Relaxed crystal structures

Ti3Cu2C2 (R-3m), relaxed in r2SCAN:
{"group": "R-3m", "cell": {"a": 3.057, "c": 31.551}, "sites": [["Ti", "3a", 0, 0, 0], ["Ti", "6c", 0, 0, 0.4087], ["Cu", "6c", 0, 0, 0.14], ["C", "6c", 0, 0, 0.2923]]}

Ti3Al2C2 (R-3m), relaxed in r2SCAN:
{"group": "R-3m", "cell": {"a": 3.055, "c": 34.819}, "sites": [["Ti", "3a", 0, 0, 0], ["Ti", "6c", 0, 0, 0.4012], ["Al", "6c", 0, 0, 0.134], ["C", "6c", 0, 0, 0.2961]]}

Ti3Al2C2 (R-3m), no spin, relaxed in r2SCAN:
{"group": "R-3m", "cell": {"a": 3.066, "c": 33.822}, "sites": [["Ti", "3a", 0, 0, 0], ["Ti", "6c", 0, 0, 0.2631], ["Al", "6c", 0, 0, 0.1355], ["C", "6c", 0, 0, 0.3713]]}
